Relaxed structures from a DFT study of Ti at the Σ13 (431)[-111] symmetric tilt grain boundary in bcc Mo

They can include metastable forms and reference structures, such as a clean host or a free molecule. Learned potentials proposed many of the starting structures, and made any amorphous part.

A periodic cell (Mo159Ti), relaxed in r2SCAN with the first 24 atoms held:
160
Lattice="10.9146 0 0 -4.5478 9.2756 0 0 0 25.2111" pbc="T T T"
Mo 1.447 1.663 0.618
Mo 4.175 1.663 0.618
Mo 6.904 1.663 0.618
Mo 9.633 1.663 0.618
Mo -2.049 4.208 0.898
Mo 0.68 4.208 0.898
Mo 3.409 4.208 0.898
Mo 6.138 4.208 0.898
Mo -2.865 6.838 1.715
Mo -0.137 6.838 1.715
Mo 2.592 6.838 1.715
Mo 5.321 6.838 1.715
Mo -0.591 2.2 23.496
Mo 2.138 2.2 23.496
Mo 4.866 2.2 23.496
Mo 7.595 2.2 23.496
Mo -4.323 8.845 24.313
Mo -1.594 8.845 24.313
Mo 1.135 8.845 24.313
Mo 3.864 8.845 24.313
Mo -0.827 6.301 24.593
Mo 1.902 6.301 24.593
Mo 4.63 6.301 24.593
Mo 7.359 6.301 24.593
Mo -3.894 9.242 2.329
Mo -1.167 9.243 2.332
Mo 1.563 9.242 2.329
Mo 4.292 9.242 2.331
Mo -0.268 2.516 2.943
Mo 2.46 2.516 2.943
Mo 5.189 2.517 2.943
Mo 7.918 2.516 2.943
Mo -1.125 4.974 3.456
Mo 1.603 4.974 3.456
Mo 4.332 4.975 3.456
Mo 7.061 4.974 3.458
Mo -2.058 7.476 4.16
Mo 0.672 7.476 4.161
Mo 3.4 7.474 4.159
Mo 6.129 7.477 4.16
Mo 1.575 0.706 4.779
Mo 4.307 0.704 4.775
Mo 7.034 0.706 4.775
Mo 9.762 0.702 4.774
Mo 0.653 3.207 5.38
Mo 3.383 3.207 5.378
Mo 6.11 3.207 5.377
Mo 8.841 3.206 5.38
Mo -0.229 5.694 5.971
Mo 2.501 5.693 5.974
Mo 5.227 5.693 5.973
Mo 7.957 5.694 5.97
Mo -3.891 8.205 6.639
Mo -1.163 8.204 6.637
Mo 1.569 8.201 6.639
Mo 4.298 8.208 6.637
Mo -0.221 1.418 7.239
Mo 2.508 1.415 7.229
Mo 5.233 1.414 7.233
Mo 7.963 1.414 7.23
Mo -1.152 3.921 7.833
Mo 1.58 3.917 7.832
Mo 4.311 3.916 7.831
Mo 7.037 3.919 7.834
Mo 6.12 6.42 8.45
Mo -2.062 6.423 8.452
Mo 0.661 6.425 8.453
Mo 3.391 6.412 8.46
Mo -2.994 8.921 9.148
Mo -0.258 8.922 9.144
Mo 2.466 8.919 9.152
Mo 5.192 8.92 9.15
Mo 0.697 2.112 9.657
Mo 3.414 2.112 9.679
Mo 6.157 2.107 9.661
Mo 8.878 2.104 9.664
Mo -0.226 4.65 10.284
Mo 2.51 4.661 10.268
Mo 5.234 4.654 10.284
Mo 7.956 4.665 10.281
Mo -1.252 7.074 10.898
Mo 1.475 7.061 10.903
Mo 4.208 7.06 10.904
Mo 6.93 7.061 10.897
Mo 2.484 0.381 11.687
Mo 5.215 0.414 11.696
Mo 7.933 0.406 11.696
Mo 10.681 0.435 11.709
Mo -1.031 2.963 11.987
Ti 1.71 2.958 11.991
Mo 4.452 2.961 11.992
Mo 7.172 2.959 11.99
Mo -3.278 7.609 13.227
Mo -0.541 7.61 13.226
Mo 2.184 7.622 13.229
Mo 4.911 7.616 13.228
Mo 0.237 5.07 13.473
Mo 2.951 5.071 13.501
Mo 5.689 5.073 13.499
Mo 8.404 5.071 13.496
Mo 1.028 2.437 14.325
Mo 3.761 2.45 14.316
Mo 6.495 2.439 14.328
Mo 9.222 2.441 14.32
Mo 2.068 0.034 14.928
Mo 4.794 0.033 14.935
Mo 7.525 0.036 14.94
Mo 10.25 0.029 14.938
Mo -1.56 6.757 15.544
Mo 3.897 6.757 15.546
Mo 6.627 6.76 15.549
Mo 1.166 6.761 15.55
Mo -0.706 4.303 16.056
Mo 2.024 4.306 16.059
Mo 4.755 4.304 16.064
Mo 7.481 4.302 16.061
Mo 0.232 1.803 16.748
Mo 2.956 1.799 16.762
Mo 5.681 1.797 16.765
Mo 8.414 1.798 16.765
Mo -3.407 8.571 17.378
Mo -0.68 8.571 17.378
Mo 2.05 8.568 17.379
Mo 4.781 8.572 17.381
Mo -2.485 6.065 17.981
Mo 0.242 6.066 17.981
Mo 2.972 6.066 17.98
Mo 5.7 6.065 17.981
Mo -1.603 3.577 18.571
Mo 1.123 3.578 18.57
Mo 3.851 3.578 18.573
Mo 6.581 3.578 18.574
Mo 2.055 1.066 19.24
Mo 4.785 1.065 19.243
Mo 7.514 1.066 19.244
Mo 10.241 1.064 19.247
Mo -1.612 7.853 19.834
Mo 1.117 7.853 19.834
Mo 3.845 7.852 19.835
Mo 6.575 7.853 19.834
Mo -0.69 5.349 20.436
Mo 2.039 5.349 20.436
Mo 4.768 5.35 20.436
Mo 7.497 5.349 20.434
Mo 0.225 2.846 21.05
Mo 2.953 2.846 21.05
Mo 5.682 2.846 21.052
Mo 8.41 2.846 21.053
Mo 1.156 0.341 21.756
Mo 3.883 0.341 21.754
Mo 6.612 0.341 21.756
Mo 9.342 0.342 21.753
Mo -2.537 7.158 22.268
Mo 0.192 7.158 22.267
Mo 2.921 7.159 22.267
Mo 5.649 7.158 22.268
Mo -1.616 4.607 22.881
Mo 1.112 4.607 22.881
Mo 3.84 4.607 22.881
Mo 6.569 4.608 22.882

A slab (Mo159Ti), relaxed in r2SCAN with the first 24 atoms held:
160
Lattice="10.9146 0 0 -4.5478 9.2756 0 0 0 36.94" pbc="T T F"
Mo -0.585 2.224 16.757
Mo 2.144 2.224 16.757
Mo 4.873 2.224 16.757
Mo 7.601 2.224 16.757
Mo -4.319 8.871 17.565
Mo -1.59 8.871 17.565
Mo 1.139 8.871 17.565
Mo 3.868 8.871 17.565
Mo -0.819 6.332 17.856
Mo 1.911 6.332 17.856
Mo 4.639 6.332 17.856
Mo 7.368 6.332 17.856
Mo 1.452 1.682 19.084
Mo 4.18 1.682 19.084
Mo 6.909 1.682 19.084
Mo 9.638 1.682 19.084
Mo -2.052 4.222 19.363
Mo 0.677 4.222 19.363
Mo 3.405 4.222 19.363
Mo 6.134 4.222 19.363
Mo -2.862 6.845 20.187
Mo -0.134 6.845 20.187
Mo 2.595 6.845 20.187
Mo 5.324 6.845 20.187
Mo -3.421 7.45 6.495
Mo 2.036 7.45 6.495
Mo -0.692 7.45 6.495
Mo 4.765 7.45 6.495
Mo 0.18 5.03 7.017
Mo 2.909 5.031 7.018
Mo 5.638 5.031 7.017
Mo 8.366 5.031 7.017
Mo 1.142 2.528 7.618
Mo 3.871 2.528 7.618
Mo 6.599 2.529 7.618
Mo 9.328 2.529 7.618
Mo 2.034 0.054 8.11
Mo 4.763 0.053 8.11
Mo 7.491 0.053 8.11
Mo 10.22 0.054 8.11
Mo -1.567 6.815 8.769
Mo 1.162 6.815 8.769
Mo 3.891 6.815 8.769
Mo 6.619 6.815 8.769
Mo -0.679 4.312 9.372
Mo 2.049 4.313 9.372
Mo 4.778 4.312 9.372
Mo 7.507 4.312 9.372
Mo 0.264 1.813 9.998
Mo 2.992 1.813 9.998
Mo 5.721 1.813 9.998
Mo 8.45 1.813 9.998
Mo -3.394 8.611 10.602
Mo -0.666 8.611 10.602
Mo 2.063 8.611 10.602
Mo 4.792 8.611 10.602
Mo -2.492 6.098 11.256
Mo 0.237 6.098 11.256
Mo 2.965 6.098 11.256
Mo 5.694 6.098 11.256
Mo -1.597 3.588 11.849
Mo 1.132 3.588 11.849
Mo 3.86 3.588 11.849
Mo 6.589 3.588 11.849
Mo 2.063 1.084 12.498
Mo 4.792 1.084 12.498
Mo 7.521 1.084 12.498
Mo 10.249 1.084 12.498
Mo -1.613 7.887 13.09
Mo 1.116 7.887 13.09
Mo 3.844 7.887 13.09
Mo 6.573 7.887 13.09
Mo -0.674 5.38 13.701
Mo 2.055 5.38 13.701
Mo 4.783 5.38 13.7
Mo 7.512 5.38 13.7
Mo 0.237 2.875 14.312
Mo 2.966 2.874 14.312
Mo 5.694 2.875 14.312
Mo 8.423 2.874 14.312
Mo 1.164 0.37 15.007
Mo 3.893 0.369 15.007
Mo 6.621 0.37 15.008
Mo 9.35 0.37 15.007
Mo -2.529 7.183 15.521
Mo 0.2 7.183 15.521
Mo 2.928 7.183 15.521
Mo 5.657 7.183 15.521
Mo -1.609 4.632 16.149
Mo 1.12 4.632 16.149
Mo 3.849 4.632 16.149
Mo 6.577 4.631 16.148
Mo -3.89 9.255 20.791
Mo -1.162 9.255 20.793
Mo 1.567 9.255 20.791
Mo 4.295 9.255 20.791
Mo -0.263 2.531 21.416
Mo 2.466 2.532 21.416
Mo 5.195 2.532 21.416
Mo 7.923 2.532 21.417
Mo -1.116 4.991 21.93
Mo 1.613 4.992 21.931
Mo 4.341 4.991 21.928
Mo 7.071 4.992 21.93
Mo -2.046 7.499 22.634
Mo 0.687 7.496 22.629
Mo 3.414 7.499 22.629
Mo 6.141 7.495 22.625
Mo 1.591 0.726 23.243
Mo 4.32 0.728 23.238
Mo 7.05 0.727 23.237
Mo 9.781 0.727 23.241
Mo 0.654 3.233 23.849
Mo 8.838 3.235 23.848
Mo 3.382 3.233 23.851
Mo 6.108 3.235 23.851
Mo -0.218 5.706 24.439
Mo 2.513 5.703 24.443
Mo 5.242 5.712 24.441
Mo 7.967 5.707 24.441
Mo -3.876 8.217 25.102
Mo -1.146 8.21 25.088
Mo 1.577 8.212 25.09
Mo 4.31 8.211 25.09
Mo -0.228 1.447 25.683
Mo 2.504 1.445 25.679
Mo 5.233 1.443 25.68
Mo 7.961 1.447 25.68
Mo 4.324 3.949 26.344
Mo -1.128 3.957 26.336
Mo 1.596 3.959 26.334
Mo 7.054 3.956 26.334
Mo -2.02 6.435 26.939
Mo 0.712 6.441 26.937
Mo 3.437 6.436 26.939
Mo 6.159 6.427 26.94
Mo -2.962 8.927 27.555
Mo -0.248 8.938 27.581
Mo 2.498 8.936 27.558
Mo 5.221 8.94 27.571
Mo 0.718 2.148 28.184
Mo 3.423 2.155 28.164
Mo 6.157 2.159 28.169
Mo 8.888 2.174 28.163
Mo -0.255 4.688 28.817
Mo 2.473 4.672 28.828
Mo 5.204 4.684 28.823
Mo 7.925 4.677 28.826
Mo -1.147 7.128 29.317
Mo 4.309 7.147 29.316
Mo 1.595 7.164 29.323
Mo 7.055 7.16 29.32
Mo 5.221 0.363 29.919
Mo 7.904 0.39 29.92
Mo 10.61 0.379 29.915
Ti 2.458 0.353 30.016
Mo -1.155 2.817 30.438
Mo 4.274 2.781 30.426
Mo 7.044 2.801 30.442
Mo 1.56 2.859 30.441

A slab (Mo159Ti), relaxed in r2SCAN with the first 24 atoms held:
160
Lattice="10.9146 0 0 -4.5478 9.2756 0 0 0 36.94" pbc="T T F"
Mo -0.585 2.224 16.757
Mo 2.144 2.224 16.757
Mo 4.873 2.224 16.757
Mo 7.601 2.224 16.757
Mo -4.319 8.871 17.565
Mo -1.59 8.871 17.565
Mo 1.139 8.871 17.565
Mo 3.868 8.871 17.565
Mo -0.819 6.332 17.856
Mo 1.911 6.332 17.856
Mo 4.639 6.332 17.856
Mo 7.368 6.332 17.856
Mo 1.452 1.682 19.084
Mo 4.18 1.682 19.084
Mo 6.909 1.682 19.084
Mo 9.638 1.682 19.084
Mo -2.052 4.222 19.363
Mo 0.677 4.222 19.363
Mo 3.405 4.222 19.363
Mo 6.134 4.222 19.363
Mo -2.862 6.845 20.187
Mo -0.134 6.845 20.187
Mo 2.595 6.845 20.187
Mo 5.324 6.845 20.187
Mo -3.422 7.446 6.495
Mo -0.693 7.446 6.495
Mo 2.035 7.446 6.495
Mo 4.764 7.446 6.495
Mo 0.179 5.027 7.017
Mo 2.908 5.027 7.017
Mo 5.637 5.027 7.017
Mo 8.365 5.027 7.017
Mo 1.141 2.525 7.618
Mo 3.869 2.525 7.618
Mo 6.598 2.525 7.618
Mo 9.327 2.525 7.618
Mo 2.033 0.05 8.11
Mo 4.762 0.05 8.11
Mo 7.49 0.05 8.11
Mo 10.219 0.05 8.11
Mo -1.568 6.812 8.77
Mo 1.161 6.812 8.77
Mo 3.889 6.812 8.77
Mo 6.618 6.812 8.77
Mo -0.68 4.31 9.372
Mo 2.048 4.31 9.372
Mo 4.777 4.31 9.372
Mo 7.506 4.31 9.372
Mo 0.263 1.811 9.998
Mo 2.992 1.811 9.998
Mo 5.72 1.811 9.998
Mo 8.449 1.811 9.998
Mo -3.395 8.608 10.602
Mo -0.667 8.608 10.602
Mo 2.062 8.608 10.602
Mo 4.791 8.608 10.602
Mo -2.493 6.096 11.257
Mo 0.236 6.096 11.257
Mo 2.965 6.096 11.256
Mo 5.693 6.096 11.256
Mo -1.598 3.586 11.849
Mo 1.131 3.586 11.849
Mo 3.859 3.586 11.849
Mo 6.588 3.586 11.849
Mo 2.063 1.082 12.498
Mo 4.791 1.082 12.498
Mo 7.52 1.082 12.498
Mo 10.249 1.083 12.498
Mo -1.614 7.885 13.09
Mo 1.115 7.885 13.09
Mo 3.844 7.885 13.09
Mo 6.572 7.885 13.09
Mo -0.675 5.379 13.701
Mo 2.054 5.379 13.701
Mo 4.783 5.379 13.701
Mo 7.511 5.379 13.701
Mo 0.236 2.873 14.312
Mo 2.965 2.873 14.312
Mo 5.694 2.873 14.312
Mo 8.422 2.873 14.312
Mo 1.164 0.369 15.007
Mo 3.892 0.368 15.008
Mo 6.621 0.368 15.008
Mo 9.35 0.369 15.008
Mo -2.529 7.182 15.521
Mo 0.199 7.182 15.522
Mo 2.928 7.182 15.522
Mo 5.657 7.182 15.521
Mo -1.609 4.631 16.149
Mo 1.12 4.632 16.149
Mo 3.849 4.631 16.149
Mo 6.577 4.632 16.149
Mo -3.888 9.253 20.789
Mo -1.163 9.256 20.795
Mo 1.567 9.255 20.792
Mo 4.297 9.256 20.794
Mo -0.261 2.532 21.416
Mo 2.466 2.532 21.416
Mo 5.195 2.532 21.415
Mo 7.923 2.532 21.415
Mo -1.115 4.99 21.93
Mo 1.614 4.991 21.93
Mo 4.342 4.992 21.932
Mo 7.071 4.991 21.932
Mo -2.044 7.497 22.629
Mo 0.686 7.496 22.63
Mo 3.413 7.494 22.626
Mo 6.144 7.498 22.628
Mo 1.589 0.73 23.244
Mo 4.322 0.727 23.239
Mo 7.05 0.728 23.237
Mo 9.777 0.724 23.234
Mo 3.384 3.233 23.848
Mo 6.112 3.232 23.847
Mo 0.655 3.232 23.852
Mo 8.845 3.23 23.852
Mo -0.217 5.705 24.44
Mo 2.511 5.706 24.445
Mo 5.238 5.705 24.443
Mo 7.968 5.705 24.439
Mo -3.877 8.212 25.091
Mo -1.149 8.21 25.089
Mo 1.581 8.207 25.091
Mo 4.314 8.217 25.093
Mo -0.216 1.449 25.7
Mo 2.508 1.444 25.683
Mo 5.23 1.444 25.683
Mo 7.964 1.443 25.678
Mo -1.131 3.959 26.331
Mo 1.602 3.956 26.331
Mo 4.331 3.952 26.332
Mo 7.058 3.957 26.332
Mo -2.017 6.437 26.942
Mo 0.704 6.44 26.94
Mo 3.439 6.425 26.945
Mo 6.165 6.435 26.94
Mo -2.956 8.931 27.57
Mo -0.23 8.935 27.562
Mo 2.498 8.93 27.564
Mo 5.223 8.928 27.565
Mo 0.692 2.156 28.15
Mo 3.407 2.163 28.195
Mo 6.16 2.16 28.158
Mo 8.881 2.157 28.165
Mo -0.228 4.647 28.831
Mo 2.49 4.688 28.802
Mo 5.219 4.67 28.83
Mo 7.941 4.694 28.817
Mo 7.031 7.145 29.32
Mo -1.141 7.166 29.32
Mo 1.577 7.154 29.323
Mo 4.324 7.153 29.324
Mo 2.458 0.348 29.928
Mo 5.192 0.371 29.921
Mo 7.895 0.367 29.918
Mo 10.67 0.404 29.917
Mo -1.199 2.801 30.436
Mo 4.348 2.787 30.432
Mo 7.043 2.794 30.427
Ti 1.546 2.828 30.538

A slab (Mo159Ti), relaxed in r2SCAN with the first 24 atoms held:
160
Lattice="10.9146 0 0 -4.5478 9.2756 0 0 0 36.94" pbc="T T F"
Mo -0.585 2.224 16.757
Mo 2.144 2.224 16.757
Mo 4.873 2.224 16.757
Mo 7.601 2.224 16.757
Mo -4.319 8.871 17.565
Mo -1.59 8.871 17.565
Mo 1.139 8.871 17.565
Mo 3.868 8.871 17.565
Mo -0.819 6.332 17.856
Mo 1.911 6.332 17.856
Mo 4.639 6.332 17.856
Mo 7.368 6.332 17.856
Mo 1.452 1.682 19.084
Mo 4.18 1.682 19.084
Mo 6.909 1.682 19.084
Mo 9.638 1.682 19.084
Mo -2.052 4.222 19.363
Mo 0.677 4.222 19.363
Mo 3.405 4.222 19.363
Mo 6.134 4.222 19.363
Mo -2.862 6.845 20.187
Mo -0.134 6.845 20.187
Mo 2.595 6.845 20.187
Mo 5.324 6.845 20.187
Mo -3.423 7.446 6.495
Mo -0.694 7.446 6.495
Mo 2.035 7.446 6.495
Mo 4.763 7.446 6.495
Mo 0.179 5.027 7.018
Mo 2.908 5.027 7.018
Mo 5.636 5.027 7.018
Mo 8.365 5.027 7.018
Mo 1.141 2.525 7.618
Mo 3.869 2.525 7.618
Mo 6.598 2.525 7.618
Mo 9.327 2.525 7.618
Mo 2.033 0.05 8.11
Mo 4.761 0.05 8.11
Mo 7.49 0.05 8.11
Mo 10.219 0.05 8.11
Mo -1.568 6.812 8.769
Mo 1.161 6.812 8.769
Mo 3.889 6.812 8.769
Mo 6.618 6.812 8.769
Mo -0.681 4.31 9.372
Mo 2.048 4.31 9.372
Mo 4.777 4.31 9.372
Mo 7.505 4.31 9.372
Mo 0.263 1.81 9.999
Mo 2.991 1.811 9.998
Mo 5.72 1.811 9.998
Mo 8.449 1.811 9.998
Mo -3.396 8.608 10.602
Mo -0.667 8.608 10.602
Mo 2.062 8.608 10.602
Mo 4.79 8.608 10.602
Mo -2.493 6.096 11.256
Mo 0.236 6.096 11.256
Mo 2.964 6.096 11.256
Mo 5.693 6.096 11.256
Mo -1.598 3.586 11.849
Mo 1.131 3.586 11.849
Mo 3.859 3.586 11.849
Mo 6.588 3.586 11.849
Mo 2.062 1.082 12.498
Mo 4.791 1.082 12.498
Mo 7.52 1.082 12.498
Mo 10.248 1.082 12.498
Mo -1.614 7.885 13.09
Mo 1.114 7.885 13.09
Mo 3.843 7.885 13.09
Mo 6.572 7.885 13.09
Mo -0.675 5.379 13.701
Mo 2.054 5.379 13.701
Mo 4.782 5.379 13.7
Mo 7.511 5.379 13.7
Mo 0.236 2.873 14.312
Mo 2.965 2.873 14.312
Mo 5.694 2.873 14.312
Mo 8.422 2.873 14.312
Mo 1.163 0.369 15.008
Mo 3.892 0.369 15.007
Mo 6.621 0.369 15.008
Mo 9.349 0.368 15.008
Mo -2.53 7.182 15.521
Mo 0.199 7.182 15.521
Mo 2.928 7.182 15.521
Mo 5.656 7.182 15.521
Mo -1.61 4.632 16.148
Mo 1.119 4.632 16.149
Mo 3.848 4.632 16.149
Mo 6.577 4.631 16.148
Mo -3.889 9.256 20.794
Mo -1.159 9.254 20.792
Mo 1.568 9.255 20.792
Mo 4.297 9.256 20.793
Mo -0.26 2.532 21.414
Mo 2.467 2.532 21.416
Mo 5.197 2.531 21.416
Mo 7.924 2.531 21.414
Mo -1.115 4.989 21.927
Mo 1.612 4.992 21.934
Mo 4.344 4.99 21.93
Mo 7.071 4.992 21.93
Mo -2.04 7.496 22.632
Mo 0.686 7.495 22.634
Mo 3.414 7.495 22.631
Mo 6.144 7.495 22.628
Mo 1.592 0.726 23.237
Mo 4.321 0.727 23.24
Mo 7.05 0.727 23.242
Mo 9.775 0.727 23.241
Mo 3.384 3.232 23.846
Mo 6.115 3.229 23.848
Mo 8.844 3.238 23.846
Mo 0.655 3.235 23.85
Mo -0.213 5.711 24.45
Mo 2.516 5.705 24.44
Mo 5.237 5.705 24.444
Mo 7.973 5.705 24.44
Mo -3.878 8.212 25.087
Mo -1.15 8.212 25.091
Mo 1.581 8.208 25.089
Mo 4.309 8.207 25.089
Mo -0.228 1.441 25.678
Mo 2.505 1.443 25.684
Mo 5.229 1.446 25.681
Mo 7.958 1.437 25.688
Mo -1.135 3.947 26.334
Mo 1.601 3.951 26.328
Mo 4.333 3.954 26.328
Mo 7.057 3.952 26.334
Mo -2.022 6.435 26.939
Mo 0.71 6.43 26.934
Mo 6.17 6.432 26.932
Mo 3.419 6.44 26.967
Mo -2.962 8.939 27.561
Mo -0.213 8.914 27.581
Mo 2.501 8.943 27.559
Mo 5.229 8.93 27.567
Mo 0.697 2.158 28.163
Mo 3.429 2.162 28.162
Mo 6.154 2.162 28.169
Mo 8.893 2.167 28.166
Mo 2.501 4.638 28.797
Mo -0.237 4.699 28.814
Mo 5.219 4.675 28.827
Mo 7.933 4.669 28.825
Mo -1.172 7.146 29.316
Mo 7.046 7.149 29.311
Mo 4.348 7.159 29.327
Ti 1.587 7.133 29.439
Mo 2.438 0.383 29.921
Mo 5.175 0.4 29.932
Mo 7.902 0.364 29.909
Mo 10.644 0.384 29.927
Mo -1.15 2.796 30.437
Mo 1.575 2.8 30.436
Mo 4.315 2.792 30.448
Mo 7.033 2.798 30.444

A slab (Mo159Ti), relaxed in r2SCAN with the first 24 atoms held:
160
Lattice="10.9146 0 0 -4.5478 9.2756 0 0 0 36.94" pbc="T T F"
Mo -0.585 2.224 16.757
Mo 2.144 2.224 16.757
Mo 4.873 2.224 16.757
Mo 7.601 2.224 16.757
Mo -4.319 8.871 17.565
Mo -1.59 8.871 17.565
Mo 1.139 8.871 17.565
Mo 3.868 8.871 17.565
Mo -0.819 6.332 17.856
Mo 1.911 6.332 17.856
Mo 4.639 6.332 17.856
Mo 7.368 6.332 17.856
Mo 1.452 1.682 19.084
Mo 4.18 1.682 19.084
Mo 6.909 1.682 19.084
Mo 9.638 1.682 19.084
Mo -2.052 4.222 19.363
Mo 0.677 4.222 19.363
Mo 3.405 4.222 19.363
Mo 6.134 4.222 19.363
Mo -2.862 6.845 20.187
Mo -0.134 6.845 20.187
Mo 2.595 6.845 20.187
Mo 5.324 6.845 20.187
Mo -3.422 7.447 6.494
Mo -0.693 7.447 6.494
Mo 2.036 7.447 6.494
Mo 4.764 7.447 6.494
Mo 0.179 5.028 7.017
Mo 2.908 5.028 7.017
Mo 5.637 5.028 7.017
Mo 8.365 5.028 7.017
Mo 1.141 2.526 7.618
Mo 3.87 2.526 7.618
Mo 6.598 2.526 7.618
Mo 9.327 2.526 7.618
Mo 2.033 0.051 8.109
Mo 4.762 0.051 8.109
Mo 7.49 0.051 8.109
Mo 10.219 0.051 8.109
Mo -1.568 6.812 8.769
Mo 1.161 6.812 8.769
Mo 3.89 6.812 8.769
Mo 6.619 6.812 8.769
Mo -0.68 4.31 9.372
Mo 2.049 4.31 9.372
Mo 4.777 4.31 9.372
Mo 7.506 4.31 9.372
Mo 0.263 1.811 9.998
Mo 2.992 1.811 9.998
Mo 5.72 1.811 9.998
Mo 8.449 1.811 9.998
Mo -3.395 8.608 10.602
Mo -0.667 8.608 10.602
Mo 2.062 8.608 10.602
Mo 4.791 8.608 10.602
Mo -2.493 6.096 11.256
Mo 0.236 6.096 11.256
Mo 2.965 6.096 11.256
Mo 5.693 6.096 11.256
Mo -1.598 3.587 11.849
Mo 1.131 3.587 11.849
Mo 3.859 3.586 11.849
Mo 6.588 3.587 11.849
Mo 2.063 1.082 12.498
Mo 4.792 1.083 12.498
Mo 7.52 1.083 12.498
Mo 10.249 1.083 12.498
Mo -1.614 7.886 13.09
Mo 1.115 7.886 13.09
Mo 3.844 7.886 13.09
Mo 6.572 7.886 13.09
Mo -0.675 5.379 13.7
Mo 2.054 5.379 13.7
Mo 4.783 5.379 13.7
Mo 7.511 5.379 13.7
Mo 0.237 2.873 14.312
Mo 2.965 2.873 14.312
Mo 5.694 2.873 14.312
Mo 8.423 2.873 14.312
Mo 1.164 0.369 15.008
Mo 3.892 0.369 15.008
Mo 6.621 0.369 15.008
Mo 9.35 0.369 15.008
Mo -2.529 7.182 15.521
Mo 0.199 7.182 15.521
Mo 2.928 7.182 15.521
Mo 5.657 7.182 15.521
Mo -1.609 4.631 16.148
Mo 1.119 4.632 16.149
Mo 3.849 4.631 16.148
Mo 6.577 4.632 16.148
Mo -3.888 9.255 20.793
Mo -1.16 9.255 20.794
Mo 1.569 9.255 20.795
Mo 4.298 9.255 20.792
Mo -0.263 2.532 21.417
Mo 2.467 2.533 21.417
Mo 5.195 2.532 21.416
Mo 7.924 2.532 21.418
Mo -1.113 4.994 21.931
Mo 1.614 4.993 21.932
Mo 4.343 4.992 21.93
Mo 7.072 4.99 21.933
Mo -2.04 7.496 22.631
Mo 0.687 7.499 22.636
Mo 3.419 7.496 22.628
Mo 6.146 7.496 22.629
Mo 1.594 0.727 23.239
Mo 4.32 0.73 23.238
Mo 7.051 0.727 23.238
Mo 9.781 0.725 23.237
Mo 0.652 3.234 23.85
Mo 6.107 3.236 23.85
Mo 3.382 3.235 23.851
Mo 8.839 3.229 23.854
Mo -0.218 5.703 24.443
Mo 2.513 5.705 24.44
Mo 5.242 5.706 24.441
Mo 7.97 5.703 24.443
Mo -3.873 8.209 25.088
Mo -1.151 8.21 25.092
Mo 1.581 8.21 25.077
Mo 4.309 8.21 25.091
Mo -0.221 1.442 25.683
Mo 2.502 1.448 25.681
Mo 5.235 1.442 25.684
Mo 7.963 1.451 25.67
Mo -1.127 3.957 26.341
Mo 1.598 3.955 26.338
Mo 4.325 3.965 26.34
Mo 7.058 3.958 26.337
Mo -2.017 6.431 26.942
Mo 0.721 6.442 26.945
Mo 3.439 6.43 26.942
Mo 6.173 6.435 26.945
Ti 2.5 8.935 27.546
Mo -2.961 8.932 27.573
Mo -0.237 8.929 27.56
Mo 5.234 8.935 27.562
Mo 0.704 2.162 28.17
Mo 3.427 2.157 28.17
Mo 6.159 2.173 28.166
Mo 8.88 2.15 28.162
Mo -0.248 4.667 28.833
Mo 2.479 4.675 28.832
Mo 5.212 4.66 28.829
Mo 7.941 4.673 28.834
Mo -1.135 7.142 29.318
Mo 1.582 7.128 29.341
Mo 7.047 7.14 29.324
Mo 4.298 7.165 29.307
Mo 2.437 0.375 29.925
Mo 5.197 0.358 29.895
Mo 7.903 0.384 29.934
Mo 10.631 0.379 29.921
Mo -1.149 2.787 30.442
Mo 4.303 2.78 30.442
Mo 7.041 2.781 30.446
Mo 1.578 2.792 30.451
